Relaxed structures from a DFT study of these cases:
- HCOOH adsorbed on amorphous Si3N4 with 4.3 NH2 and 4.3 NH per nm²
- the reaction HCOOH → O2CH* + H* (by O-H scission, opening one of the surface's Si-N bonds) on amorphous Si3N4 with 4.3 NH2 and 4.3 NH per nm²
- the reaction NH2* + HCOOH → O2CH* + NH3 on amorphous Si3N4 with 4.3 NH2 and 4.3 NH per nm²

They can include metastable forms and reference structures, such as a clean host or a free molecule. Learned potentials proposed many of the starting structures, and made any amorphous part.

A slab (CH30N46O2Si31), relaxed in r2SCAN+rVV10 with the first 39 atoms held:
110
Lattice="10.7284 0 0 0.5929 10.8538 0 0 0 27.5" pbc="T T F"
H 2.188 4.547 6
H 5.754 2.33 6.18
H 10.494 4.26 6.169
H 3.997 7.335 6.398
H 6.981 8.052 6.418
H 3.483 2.948 6.589
H 6.258 10.457 6.727
H 5.228 4.858 6.786
Si 1.007 4.578 6.898
H 1.956 8.568 7.009
H 10.335 1.802 7.178
N 3.734 6.919 7.282
Si 5.192 1.868 7.478
N 3.711 2.662 7.536
N 8.811 6.255 7.483
H 2.967 10.382 7.474
N 5.474 0.144 7.553
H 8.732 0.884 7.606
H 11.187 8.916 7.608
N 0.959 6.191 7.706
Si 7.428 7.49 7.714
N 8.138 0.096 7.828
Si 4.791 5.75 7.882
Si 2.231 7.385 7.867
N 10.335 8.554 8.019
N 1.193 3.546 8.276
Si 10.277 6.88 8.401
N 3.258 10.443 8.433
Si 10.619 2.415 8.501
N 6.178 6.616 8.522
Si 6.696 0.455 8.708
N 6.376 2.136 8.84
Si 2.89 3.427 8.774
Si 9.291 9.658 8.783
Si 8.696 4.95 8.914
N 7.897 8.588 8.904
N 9.094 3.269 8.985
N 3.942 4.813 9.137
N 2.371 7.853 9.543
Si 2.265 0.794 9.617
N 0.545 1.143 9.562
Si 3.488 9.261 9.629
Si 7.493 3.03 9.84
N 9.8 5.964 9.789
N 7.275 4.743 9.893
N 3.081 2.261 9.995
N 4.98 8.624 9.997
Si 6.639 8.919 10.042
Si 6.428 6.205 10.222
N 7.103 10.533 10.339
N 9.648 10.537 10.304
Si 3.928 5.093 10.821
N 3.429 10.557 10.809
Si 10.528 0.27 10.893
Si 1.965 7.074 11.099
N 7.022 7.6 11.117
N 5.011 6.282 11.249
N 2.304 5.346 11.283
N 7.779 2.46 11.46
Si 10.016 5.751 11.453
Si 8.429 10.344 11.499
Si 3.663 2.444 11.616
N 4.644 3.788 11.594
Si 4.715 7.945 11.619
N 0.972 9.678 11.593
N 10.509 4.111 11.824
N 11.112 7.046 11.764
N 3.036 7.989 12.146
N 4.738 1.263 12.236
N 10.48 1.356 12.269
Si 9.41 2.763 12.284
Si 1.439 4.239 12.332
N 8.974 8.87 12.332
Si 4.376 10.705 12.27
Si 10.64 8.581 12.407
H 5.102 4.016 12.469
N 8.707 6.028 12.516
Si 6.445 1.771 12.557
N 2.222 2.706 12.564
Si 7.925 7.532 12.565
N 5.246 9.276 12.603
Si 2.144 9.374 12.832
N 7.38 0.381 12.887
Si 1.267 1.409 13.222
H 8.587 5.339 13.254
N 2.932 10.842 13.313
H 5.807 9.111 13.435
H 7.896 10.689 13.732
N 6.189 2.804 13.881
N 8.986 3.207 13.902
N 1.516 4.995 13.94
H 1.255 5.977 13.902
N 0.854 8.826 13.863
N 7.128 7.755 14.073
H 6.771 3.577 14.159
H 5.294 2.825 14.347
H 8.376 2.561 14.389
H 4.17 6.426 14.429
H 9.829 3.282 14.463
H 6.669 6.959 14.523
H 0.91 4.53 14.612
H 2.874 4.743 14.551
H 0.934 8.203 14.653
N 0.801 1.91 14.814
H 7.708 8.223 14.757
C 4.623 5.522 14.885
O 3.815 4.503 14.986
H 0.087 1.324 15.234
O 5.785 5.497 15.24
H 1.589 1.941 15.452

A slab (CH30N46O2Si31), relaxed in r2SCAN+rVV10 with the first 39 atoms held:
110
Lattice="10.7284 0 0 0.5929 10.8538 0 0 0 27.5" pbc="T T F"
H 2.188 4.547 6
H 5.754 2.33 6.18
H 10.494 4.26 6.169
H 3.997 7.335 6.398
H 6.981 8.052 6.418
H 3.483 2.948 6.589
H 6.258 10.457 6.727
H 5.228 4.858 6.786
Si 1.007 4.578 6.898
H 1.956 8.568 7.009
H 10.335 1.802 7.178
N 3.734 6.919 7.282
Si 5.192 1.868 7.478
N 3.711 2.662 7.536
N 8.811 6.255 7.483
H 2.967 10.382 7.474
N 5.474 0.144 7.553
H 8.732 0.884 7.606
H 11.187 8.916 7.608
N 0.959 6.191 7.706
Si 7.428 7.49 7.714
N 8.138 0.096 7.828
Si 4.791 5.75 7.882
Si 2.231 7.385 7.867
N 10.335 8.554 8.019
N 1.193 3.546 8.276
Si 10.277 6.88 8.401
N 3.258 10.443 8.433
Si 10.619 2.415 8.501
N 6.178 6.616 8.522
Si 6.696 0.455 8.708
N 6.376 2.136 8.84
Si 2.89 3.427 8.774
Si 9.291 9.658 8.783
Si 8.696 4.95 8.914
N 7.897 8.588 8.904
N 9.094 3.269 8.985
N 3.942 4.813 9.137
N 2.371 7.853 9.543
Si 2.266 0.795 9.618
N 0.544 1.141 9.562
Si 3.488 9.261 9.631
Si 7.494 3.031 9.838
N 9.801 5.965 9.782
N 7.276 4.744 9.894
N 3.079 2.267 10.004
N 4.983 8.631 10
Si 6.64 8.919 10.042
Si 6.424 6.204 10.215
N 7.105 10.532 10.343
N 9.648 10.527 10.311
Si 3.925 5.093 10.823
N 3.429 10.56 10.808
Si 10.528 0.268 10.896
Si 1.97 7.075 11.108
N 7.029 7.593 11.109
N 5.007 6.288 11.226
N 2.305 5.347 11.301
Si 10.033 5.75 11.438
N 7.782 2.464 11.459
Si 8.429 10.338 11.508
Si 3.663 2.452 11.627
N 4.646 3.798 11.619
Si 4.713 7.943 11.619
N 0.968 9.684 11.611
N 10.517 4.106 11.79
N 0.387 7.048 11.762
N 3.041 8 12.139
N 4.739 1.266 12.238
N 10.485 1.364 12.266
Si 9.419 2.77 12.268
Si 4.379 10.703 12.265
Si 1.436 4.241 12.35
Si 10.645 8.575 12.426
N 8.97 8.863 12.36
H 4.986 4.105 12.525
N 8.744 6.031 12.521
Si 6.445 1.776 12.552
N 2.232 2.711 12.595
Si 7.926 7.515 12.552
N 5.257 9.276 12.599
Si 2.145 9.367 12.843
N 7.381 0.386 12.89
Si 1.269 1.397 13.226
H 8.557 5.299 13.199
N 2.942 10.839 13.315
H 5.809 9.123 13.438
H 7.893 10.695 13.736
N 6.212 2.786 13.916
N 8.994 3.237 13.883
N 0.867 8.803 13.877
N 1.352 4.913 13.997
N 7.059 7.646 14.042
H 6.744 3.628 14.066
H 0.543 5.521 14.098
H 5.278 2.873 14.285
H 6.44 6.862 14.252
H 8.387 2.602 14.389
H 9.827 3.372 14.447
O 4.804 5.715 14.431
H 1.219 4.134 14.643
H 1.023 8.108 14.594
H 2.38 5.808 14.656
N 0.78 1.828 14.836
H 7.661 7.817 14.838
H 10.683 1.326 15.143
C 4.164 6.542 15.061
O 2.877 6.56 15.231
H 1.512 1.648 15.514
H 4.654 7.392 15.565

A slab (CH30N46O2Si31), relaxed in r2SCAN+rVV10 with the first 39 atoms held:
110
Lattice="10.7284 0 0 0.5929 10.8538 0 0 0 27.5" pbc="T T F"
H 2.188 4.547 6
H 5.754 2.33 6.18
H 10.494 4.26 6.169
H 3.997 7.335 6.398
H 6.981 8.052 6.418
H 3.483 2.948 6.589
H 6.258 10.457 6.727
H 5.228 4.858 6.786
Si 1.007 4.578 6.898
H 1.956 8.568 7.009
H 10.335 1.802 7.178
N 3.734 6.919 7.282
Si 5.192 1.868 7.478
N 3.711 2.662 7.536
N 8.811 6.255 7.483
H 2.967 10.382 7.474
N 5.474 0.144 7.553
H 8.732 0.884 7.606
H 11.187 8.916 7.608
N 0.959 6.191 7.706
Si 7.428 7.49 7.714
N 8.138 0.096 7.828
Si 4.791 5.75 7.882
Si 2.231 7.385 7.867
N 10.335 8.554 8.019
N 1.193 3.546 8.276
Si 10.277 6.88 8.401
N 3.258 10.443 8.433
Si 10.619 2.415 8.501
N 6.178 6.616 8.522
Si 6.696 0.455 8.708
N 6.376 2.136 8.84
Si 2.89 3.427 8.774
Si 9.291 9.658 8.783
Si 8.696 4.95 8.914
N 7.897 8.588 8.904
N 9.094 3.269 8.985
N 3.942 4.813 9.137
N 2.371 7.853 9.543
Si 2.259 0.795 9.616
N 0.537 1.139 9.566
Si 3.485 9.262 9.629
Si 7.496 3.029 9.84
N 9.803 5.96 9.788
N 7.276 4.742 9.895
N 3.08 2.26 9.993
N 4.978 8.628 10.002
Si 6.638 8.916 10.041
Si 6.423 6.202 10.216
N 7.102 10.529 10.343
N 9.645 10.517 10.32
Si 3.925 5.1 10.821
N 3.419 10.558 10.808
Si 10.526 0.265 10.905
Si 1.96 7.077 11.1
N 7.04 7.587 11.096
N 5.01 6.29 11.244
N 2.295 5.35 11.261
N 7.788 2.459 11.461
Si 10.027 5.748 11.452
Si 8.422 10.329 11.513
Si 3.666 2.452 11.612
N 4.644 3.797 11.594
Si 4.693 7.947 11.619
N 0.958 9.675 11.615
N 10.517 4.113 11.835
N 11.108 7.05 11.768
N 3.027 7.995 12.144
N 4.741 1.266 12.229
N 10.493 1.355 12.28
Si 9.428 2.76 12.286
Si 1.456 4.251 12.344
Si 4.372 10.708 12.263
Si 10.63 8.574 12.433
N 8.951 8.853 12.383
Si 6.448 1.768 12.544
H 5.078 4.023 12.486
N 8.734 6.029 12.533
N 2.233 2.715 12.564
Si 7.901 7.503 12.554
N 5.258 9.281 12.587
Si 2.139 9.372 12.844
N 7.383 0.382 12.897
Si 1.286 1.421 13.236
H 8.546 5.303 13.216
N 2.936 10.839 13.313
H 5.744 9.125 13.463
H 7.857 10.668 13.724
N 6.176 2.847 13.838
N 9.001 3.171 13.921
N 1.566 5.026 13.929
N 0.856 8.815 13.882
H 1.031 5.887 13.975
N 6.981 7.606 14.021
H 6.91 3.421 14.223
H 6.23 6.936 14.159
H 3.026 5.37 14.344
H 8.541 2.402 14.399
H 9.861 3.33 14.44
H 5.403 2.676 14.464
H 1.274 4.407 14.682
O 3.992 5.584 14.728
H 0.964 8.172 14.651
N 0.87 1.957 14.826
H 7.534 7.651 14.867
H 0.26 1.336 15.345
H 1.7 2.135 15.385
C 4.327 4.638 15.571
O 3.687 3.639 15.83
H 5.304 4.848 16.044

A slab (CH30N46O2Si31), relaxed in r2SCAN+rVV10 with the first 39 atoms held:
110
Lattice="10.7284 0 0 0.5929 10.8538 0 0 0 27.5" pbc="T T F"
H 2.188 4.547 6
H 5.754 2.33 6.18
H 10.494 4.26 6.169
H 3.997 7.335 6.398
H 6.981 8.052 6.418
H 3.483 2.948 6.589
H 6.258 10.457 6.727
H 5.228 4.858 6.786
Si 1.007 4.578 6.898
H 1.956 8.568 7.009
H 10.335 1.802 7.178
N 3.734 6.919 7.282
Si 5.192 1.868 7.478
N 3.711 2.662 7.536
N 8.811 6.255 7.483
H 2.967 10.382 7.474
N 5.474 0.144 7.553
H 8.732 0.884 7.606
H 11.187 8.916 7.608
N 0.959 6.191 7.706
Si 7.428 7.49 7.714
N 8.138 0.096 7.828
Si 4.791 5.75 7.882
Si 2.231 7.385 7.867
N 10.335 8.554 8.019
N 1.193 3.546 8.276
Si 10.277 6.88 8.401
N 3.258 10.443 8.433
Si 10.619 2.415 8.501
N 6.178 6.616 8.522
Si 6.696 0.455 8.708
N 6.376 2.136 8.84
Si 2.89 3.427 8.774
Si 9.291 9.658 8.783
Si 8.696 4.95 8.914
N 7.897 8.588 8.904
N 9.094 3.269 8.985
N 3.942 4.813 9.137
N 2.371 7.853 9.543
Si 2.259 0.795 9.616
N 0.537 1.139 9.566
Si 3.485 9.262 9.629
Si 7.496 3.029 9.84
N 9.803 5.96 9.788
N 7.276 4.742 9.896
N 3.079 2.26 9.994
N 4.978 8.628 10.002
Si 6.638 8.916 10.041
Si 6.422 6.201 10.216
N 7.103 10.529 10.343
N 9.645 10.517 10.319
Si 3.924 5.099 10.821
N 3.419 10.558 10.807
Si 10.526 0.265 10.905
Si 1.96 7.076 11.1
N 7.039 7.587 11.097
N 5.009 6.29 11.243
N 2.295 5.35 11.261
N 7.787 2.459 11.461
Si 10.028 5.749 11.452
Si 8.422 10.329 11.512
Si 3.665 2.452 11.613
N 4.642 3.797 11.595
Si 4.694 7.947 11.619
N 0.958 9.676 11.616
N 10.517 4.113 11.835
N 11.108 7.05 11.768
N 3.027 7.995 12.144
N 4.741 1.266 12.229
N 10.492 1.355 12.279
Si 9.428 2.761 12.285
Si 1.455 4.252 12.344
Si 4.372 10.708 12.262
Si 10.63 8.574 12.433
N 8.951 8.853 12.382
Si 6.448 1.768 12.544
H 5.077 4.024 12.486
N 8.736 6.031 12.534
N 2.232 2.715 12.566
Si 7.901 7.504 12.554
N 5.258 9.281 12.587
Si 2.139 9.371 12.844
N 7.384 0.383 12.897
Si 1.284 1.419 13.235
H 8.543 5.302 13.213
N 2.936 10.839 13.314
H 5.742 9.125 13.465
H 7.856 10.668 13.723
N 6.176 2.845 13.84
N 9 3.175 13.92
N 1.567 5.024 13.93
N 0.856 8.815 13.882
H 1.021 5.878 13.986
N 6.981 7.607 14.021
H 6.907 3.425 14.222
H 6.231 6.937 14.16
H 3.034 5.388 14.329
H 8.541 2.407 14.401
H 9.859 3.34 14.439
H 5.398 2.682 14.461
H 0.966 8.168 14.649
H 1.294 4.398 14.684
O 4.001 5.609 14.702
N 0.862 1.948 14.826
H 7.536 7.651 14.865
H 0.237 1.332 15.332
H 1.688 2.107 15.397
C 4.344 4.674 15.555
O 3.707 3.677 15.831
H 5.324 4.891 16.017

A slab (CH30N46O2Si31), relaxed in r2SCAN+rVV10 with the first 39 atoms held:
110
Lattice="10.7284 0 0 0.5929 10.8538 0 0 0 27.5" pbc="T T F"
H 2.188 4.547 6
H 5.754 2.33 6.18
H 10.494 4.26 6.169
H 3.997 7.335 6.398
H 6.981 8.052 6.418
H 3.483 2.948 6.589
H 6.258 10.457 6.727
H 5.228 4.858 6.786
Si 1.007 4.578 6.898
H 1.956 8.568 7.009
H 10.335 1.802 7.178
N 3.734 6.919 7.282
Si 5.192 1.868 7.478
N 3.711 2.662 7.536
N 8.811 6.255 7.483
H 2.967 10.382 7.474
N 5.474 0.144 7.553
H 8.732 0.884 7.606
H 11.187 8.916 7.608
N 0.959 6.191 7.706
Si 7.428 7.49 7.714
N 8.138 0.096 7.828
Si 4.791 5.75 7.882
Si 2.231 7.385 7.867
N 10.335 8.554 8.019
N 1.193 3.546 8.276
Si 10.277 6.88 8.401
N 3.258 10.443 8.433
Si 10.619 2.415 8.501
N 6.178 6.616 8.522
Si 6.696 0.455 8.708
N 6.376 2.136 8.84
Si 2.89 3.427 8.774
Si 9.291 9.658 8.783
Si 8.696 4.95 8.914
N 7.897 8.588 8.904
N 9.094 3.269 8.985
N 3.942 4.813 9.137
N 2.371 7.853 9.543
Si 2.266 0.796 9.618
N 0.544 1.141 9.562
Si 3.488 9.261 9.631
Si 7.494 3.031 9.838
N 9.801 5.965 9.782
N 7.276 4.744 9.894
N 3.078 2.267 10.004
N 4.983 8.631 10
Si 6.64 8.919 10.042
Si 6.424 6.204 10.215
N 7.105 10.532 10.343
N 9.648 10.526 10.311
Si 3.925 5.093 10.823
N 3.429 10.56 10.808
Si 10.528 0.268 10.896
Si 1.97 7.075 11.108
N 7.03 7.593 11.109
N 5.007 6.288 11.227
N 2.305 5.346 11.3
Si 10.033 5.75 11.438
N 7.782 2.464 11.459
Si 8.428 10.337 11.508
Si 3.663 2.452 11.627
N 4.646 3.798 11.619
Si 4.712 7.943 11.619
N 0.968 9.685 11.612
N 10.517 4.106 11.79
N 0.387 7.048 11.762
N 3.041 8 12.139
N 4.739 1.266 12.238
N 10.484 1.364 12.266
Si 9.419 2.771 12.268
Si 4.379 10.703 12.265
Si 1.436 4.241 12.35
Si 10.645 8.575 12.427
N 8.97 8.863 12.361
H 4.986 4.105 12.525
N 8.744 6.031 12.521
Si 6.445 1.776 12.552
N 2.232 2.711 12.595
Si 7.926 7.515 12.552
N 5.257 9.275 12.599
Si 2.146 9.367 12.843
N 7.381 0.387 12.89
Si 1.269 1.397 13.226
H 8.556 5.298 13.199
N 2.942 10.839 13.315
H 5.807 9.122 13.439
H 7.895 10.696 13.736
N 6.212 2.785 13.917
N 8.994 3.239 13.883
N 0.868 8.802 13.877
N 1.354 4.914 13.996
N 7.058 7.645 14.041
H 6.746 3.626 14.067
H 0.545 5.523 14.098
H 5.278 2.875 14.285
H 6.443 6.858 14.252
H 8.391 2.601 14.391
H 9.826 3.378 14.446
O 4.809 5.701 14.436
H 1.222 4.136 14.644
H 1.023 8.108 14.594
H 2.386 5.809 14.656
N 0.779 1.825 14.836
H 7.658 7.82 14.838
H 10.678 1.329 15.14
C 4.173 6.524 15.077
O 2.885 6.553 15.237
H 1.508 1.64 15.516
H 4.669 7.358 15.602

A slab (CH30N46O2Si31), relaxed in r2SCAN+rVV10 with the first 39 atoms held:
110
Lattice="10.7284 0 0 0.5929 10.8538 0 0 0 27.5" pbc="T T F"
H 2.188 4.547 6
H 5.754 2.33 6.18
H 10.494 4.26 6.169
H 3.997 7.335 6.398
H 6.981 8.052 6.418
H 3.483 2.948 6.589
H 6.258 10.457 6.727
H 5.228 4.858 6.786
Si 1.007 4.578 6.898
H 1.956 8.568 7.009
H 10.335 1.802 7.178
N 3.734 6.919 7.282
Si 5.192 1.868 7.478
N 3.711 2.662 7.536
N 8.811 6.255 7.483
H 2.967 10.382 7.474
N 5.474 0.144 7.553
H 8.732 0.884 7.606
H 11.187 8.916 7.608
N 0.959 6.191 7.706
Si 7.428 7.49 7.714
N 8.138 0.096 7.828
Si 4.791 5.75 7.882
Si 2.231 7.385 7.867
N 10.335 8.554 8.019
N 1.193 3.546 8.276
Si 10.277 6.88 8.401
N 3.258 10.443 8.433
Si 10.619 2.415 8.501
N 6.178 6.616 8.522
Si 6.696 0.455 8.708
N 6.376 2.136 8.84
Si 2.89 3.427 8.774
Si 9.291 9.658 8.783
Si 8.696 4.95 8.914
N 7.897 8.588 8.904
N 9.094 3.269 8.985
N 3.942 4.813 9.137
N 2.371 7.853 9.543
Si 2.259 0.795 9.616
N 0.536 1.14 9.568
Si 3.484 9.261 9.63
Si 7.498 3.027 9.84
N 9.803 5.96 9.785
N 7.274 4.738 9.892
N 3.082 2.257 9.99
N 4.978 8.629 10.005
Si 6.638 8.913 10.039
Si 6.425 6.198 10.216
N 7.098 10.528 10.341
N 9.642 10.523 10.32
Si 3.918 5.098 10.823
N 3.419 10.558 10.81
Si 10.519 0.276 10.906
Si 1.963 7.066 11.1
N 7.045 7.585 11.093
N 5.013 6.285 11.248
N 2.291 5.346 11.265
Si 10.037 5.738 11.446
N 7.791 2.454 11.462
Si 8.416 10.343 11.508
Si 3.652 2.447 11.615
N 4.632 3.791 11.594
Si 4.697 7.944 11.618
N 0.956 9.687 11.617
N 10.531 4.111 11.823
N 11.106 7.054 11.755
N 3.029 7.994 12.144
N 4.738 1.269 12.238
N 10.471 1.354 12.287
Si 9.434 2.78 12.285
Si 4.372 10.708 12.263
Si 1.469 4.256 12.391
Si 10.629 8.571 12.411
N 8.95 8.867 12.384
Si 6.445 1.78 12.54
H 5.08 4.02 12.476
N 8.724 6.019 12.507
Si 7.914 7.503 12.547
N 2.22 2.686 12.564
N 5.264 9.28 12.585
Si 2.141 9.369 12.836
N 7.37 0.387 12.906
Si 1.266 1.404 13.244
H 8.583 5.321 13.229
N 2.941 10.829 13.323
H 5.693 9.089 13.484
H 7.697 10.615 13.654
N 6.191 2.87 13.832
N 9.013 3.231 13.911
N 0.853 8.801 13.877
N 1.609 4.956 13.957
N 7.025 7.606 14.031
H 1.263 5.893 14.094
H 6.937 3.433 14.21
H 6.5 6.788 14.311
H 5.376 2.786 14.417
H 9.841 3.577 14.386
H 8.65 2.477 14.485
H 0.982 8.091 14.584
H 1.39 4.352 14.738
N 0.827 1.858 14.844
H 7.549 7.962 14.819
H 10.108 10.165 14.962
H 10.671 1.547 15.228
H 1.556 1.687 15.525
C 9.389 10.657 15.634
O 8.347 9.845 15.904
O 8.898 0.909 16.102
H 7.757 10.332 16.501

A slab (CH30N46O2Si31), relaxed in r2SCAN+rVV10 with the first 39 atoms held:
110
Lattice="10.7284 0 0 0.5929 10.8538 0 0 0 27.5" pbc="T T F"
H 2.188 4.547 6
H 5.754 2.33 6.18
H 10.494 4.26 6.169
H 3.997 7.335 6.398
H 6.981 8.052 6.418
H 3.483 2.948 6.589
H 6.258 10.457 6.727
H 5.228 4.858 6.786
Si 1.007 4.578 6.898
H 1.956 8.568 7.009
H 10.335 1.802 7.178
N 3.734 6.919 7.282
Si 5.192 1.868 7.478
N 3.711 2.662 7.536
N 8.811 6.255 7.483
H 2.967 10.382 7.474
N 5.474 0.144 7.553
H 8.732 0.884 7.606
H 11.187 8.916 7.608
N 0.959 6.191 7.706
Si 7.428 7.49 7.714
N 8.138 0.096 7.828
Si 4.791 5.75 7.882
Si 2.231 7.385 7.867
N 10.335 8.554 8.019
N 1.193 3.546 8.276
Si 10.277 6.88 8.401
N 3.258 10.443 8.433
Si 10.619 2.415 8.501
N 6.178 6.616 8.522
Si 6.696 0.455 8.708
N 6.376 2.136 8.84
Si 2.89 3.427 8.774
Si 9.291 9.658 8.783
Si 8.696 4.95 8.914
N 7.897 8.588 8.904
N 9.094 3.269 8.985
N 3.942 4.813 9.137
N 2.371 7.853 9.543
Si 2.216 0.798 9.609
N 0.507 1.109 9.599
Si 3.459 9.264 9.63
Si 7.501 3.032 9.829
N 9.803 5.979 9.793
N 7.265 4.738 9.872
N 3.052 2.258 9.998
N 4.979 8.708 10.001
Si 6.641 8.928 10.011
Si 6.395 6.183 10.201
N 7.138 10.535 10.325
N 9.73 10.412 10.366
Si 3.881 5.117 10.815
N 3.308 10.545 10.823
Si 10.554 0.206 11.042
Si 1.946 7.107 11.132
N 6.93 7.599 11.084
N 4.974 6.295 11.198
N 2.267 5.383 11.276
N 7.82 2.466 11.441
Si 10.024 5.774 11.459
Si 8.426 10.308 11.503
Si 3.658 2.482 11.608
N 4.627 3.826 11.578
Si 4.772 7.957 11.591
N 10.529 4.149 11.836
N 11.099 7.093 11.827
N 4.784 1.289 12.134
N 3.072 8.029 12.094
N 0.844 9.682 12.186
Si 4.415 10.746 12.194
N 10.533 1.409 12.288
Si 9.46 2.802 12.268
N 8.807 8.823 12.305
Si 1.458 4.308 12.421
N 8.642 5.998 12.442
Si 6.485 1.784 12.506
H 5.073 4.054 12.462
Si 7.798 7.469 12.542
N 2.257 2.76 12.609
N 5.278 9.308 12.615
Si 10.437 8.468 12.672
N 7.426 0.407 12.88
Si 2.344 9.381 12.936
Si 1.326 1.443 13.245
H 8.59 5.341 13.214
N 2.459 0.075 13.301
H 5.107 9.134 13.607
H 7.814 10.667 13.672
N 6.189 2.876 13.789
N 9.02 3.204 13.907
N 1.524 5.014 13.993
N 7.02 7.356 14.061
H 6.937 3.424 14.187
H 0.962 5.839 14.161
H 8.628 2.423 14.422
H 5.4 2.735 14.398
H 9.847 3.507 14.412
H 6.811 6.433 14.412
N 10.278 8.191 14.355
H 6.385 8.023 14.462
O 2.152 8.698 14.504
H 9.35 8.127 14.743
H 1.446 4.362 14.762
N 0.821 1.779 14.863
H 11.012 7.994 15.006
H 10.686 1.325 15.134
O 4.281 8.448 15.219
C 3.085 8.305 15.339
H 1.525 1.567 15.559
H 2.648 7.811 16.221

A slab (H28N46Si31), relaxed in r2SCAN+rVV10 with the first 39 atoms held:
105
Lattice="10.7284 0 0 0.5929 10.8538 0 0 0 27.5" pbc="T T F"
H 2.188 4.547 6
H 5.754 2.33 6.18
H 10.494 4.261 6.169
H 3.997 7.335 6.398
H 6.981 8.052 6.417
H 3.483 2.948 6.589
H 6.258 10.457 6.727
H 5.228 4.859 6.786
Si 1.007 4.577 6.898
H 1.956 8.568 7.009
H 10.335 1.802 7.178
N 3.734 6.919 7.282
Si 5.192 1.868 7.478
N 3.711 2.662 7.536
N 8.811 6.255 7.483
H 2.967 10.382 7.474
N 5.474 0.144 7.553
H 8.732 0.884 7.605
H 11.187 8.916 7.608
N 0.959 6.191 7.706
Si 7.428 7.49 7.714
N 8.138 0.096 7.828
Si 4.791 5.75 7.882
Si 2.231 7.385 7.867
N 10.335 8.554 8.019
N 1.193 3.546 8.275
Si 10.277 6.88 8.401
N 3.258 10.443 8.433
Si 10.619 2.415 8.501
N 6.178 6.616 8.522
Si 6.697 0.455 8.707
N 6.376 2.136 8.839
Si 2.889 3.427 8.774
Si 9.291 9.658 8.783
Si 8.696 4.95 8.914
N 7.897 8.588 8.904
N 9.094 3.269 8.985
N 3.942 4.813 9.137
N 2.371 7.853 9.543
Si 2.262 0.795 9.617
N 0.541 1.137 9.56
Si 3.485 9.262 9.629
Si 7.499 3.027 9.84
N 9.796 5.97 9.783
N 7.277 4.74 9.897
N 3.078 2.261 9.998
N 4.979 8.625 9.997
Si 6.638 8.919 10.039
Si 6.423 6.199 10.215
N 7.103 10.531 10.344
N 9.649 10.522 10.317
Si 3.921 5.09 10.826
N 3.427 10.559 10.808
Si 10.532 0.269 10.904
Si 1.965 7.062 11.103
N 7.031 7.59 11.099
N 5.012 6.281 11.248
N 2.298 5.337 11.285
Si 10.03 5.746 11.439
N 7.794 2.452 11.458
Si 8.428 10.338 11.509
Si 3.655 2.448 11.625
N 4.64 3.787 11.597
Si 4.703 7.943 11.612
N 0.963 9.674 11.609
N 10.51 4.111 11.782
N 11.109 7.046 11.761
N 3.036 7.985 12.143
N 4.74 1.267 12.248
N 10.503 1.356 12.275
Si 9.449 2.758 12.269
Si 4.376 10.703 12.268
Si 1.426 4.236 12.368
Si 10.636 8.571 12.421
N 8.959 8.859 12.372
Si 6.456 1.77 12.544
H 5.113 4.005 12.471
N 8.737 6.032 12.522
Si 7.915 7.511 12.542
N 2.22 2.704 12.578
N 5.264 9.275 12.584
Si 2.142 9.357 12.835
N 7.39 0.385 12.9
H 8.507 5.298 13.18
Si 1.302 1.393 13.275
N 2.942 10.811 13.318
H 5.762 9.118 13.454
H 7.869 10.67 13.727
N 6.213 2.884 13.824
N 9.071 3.22 13.908
N 0.86 8.8 13.875
N 1.292 4.832 13.999
N 7.022 7.627 14.031
H 1.008 5.801 14.078
H 7.015 3.361 14.213
H 6.363 6.881 14.22
H 9.841 3.761 14.295
H 8.88 2.441 14.527
H 5.474 2.704 14.485
H 2.113 4.68 14.571
H 0.971 8.119 14.612
H 7.61 7.745 14.847
N 1.015 1.701 14.93
H 0.546 2.539 15.231
H 0.775 0.906 15.503
